Relaxed point defects in VMoC (P3m1)

Each is one defect in a periodic cell, named by the atoms that it adds and removes. Nearby atoms may have rearranged, and its site needn't be the most stable one. Unless it was free, the lattice is the bulk crystal's, which may come from another functional.

One C vacancy (C23Mo24V24), relaxed in r2SCAN:
71
Lattice="8.9108 5.1446 0 -8.9108 5.1446 0 29.7026 0 9.123" pbc="T T T"
V -4.455 2.573 0
V -1.479 2.57 0.015
V 4.45 2.568 0.015
V -2.972 5.141 0.002
V 0.003 5.145 0.002
V 2.969 5.145 0
V 5.941 5.144 0
V -1.487 7.72 0.002
V 1.484 7.724 0.015
Mo 5.928 1.709 2.261
Mo 8.912 1.729 2.261
Mo 1.484 4.275 2.269
Mo 4.445 4.279 2.258
Mo 7.437 4.293 2.269
Mo 10.395 4.345 2.269
Mo 13.356 4.294 2.269
Mo 8.961 6.832 2.269
Mo 11.832 6.83 2.269
Mo 2.968 6.872 2.258
Mo 5.953 6.855 2.258
Mo 7.437 9.424 2.261
C 10.396 0.869 3.487
C 5.93 3.424 3.487
C 8.918 3.447 3.497
C 11.875 3.447 3.496
C 14.861 3.424 3.487
C 4.455 6.002 3.476
C 7.444 5.999 3.496
C 13.348 6 3.497
C 16.336 6.002 3.478
C 8.922 8.56 3.497
C 11.869 8.56 3.496
V 10.396 2.601 4.556
V 13.378 2.566 4.555
V 16.361 2.558 4.556
V 19.306 2.632 4.616
V 8.86 5.115 4.616
V 11.933 5.115 4.616
V 14.862 5.137 4.556
V 17.823 5.158 4.556
V 20.791 5.158 4.555
V 13.341 7.703 4.556
V 16.324 7.712 4.556
V 14.84 10.282 4.555
Mo 20.785 1.711 6.823
Mo 23.76 1.719 6.824
Mo 16.334 4.283 6.824
Mo 19.305 4.277 6.81
Mo 22.279 4.282 6.823
Mo 25.257 4.291 6.81
Mo 28.218 4.295 6.823
Mo 17.826 6.859 6.824
Mo 20.787 6.86 6.823
Mo 23.765 6.863 6.823
Mo 26.739 6.856 6.823
Mo 22.269 9.438 6.81
C 22.277 6.002 8.048
C 25.247 0.857 8.053
C 20.792 3.432 8.057
C 23.762 3.433 8.056
C 26.738 3.428 8.056
C 29.705 3.429 8.057
C 19.309 6.001 8.056
C 25.245 6.001 8.057
C 28.217 6.002 8.062
C 31.187 6.008 8.056
C 23.76 8.573 8.056
C 26.728 8.571 8.056
V 29.703 0.003 9.122
V 31.19 2.571 9.122
V 23.76 5.144 9.122
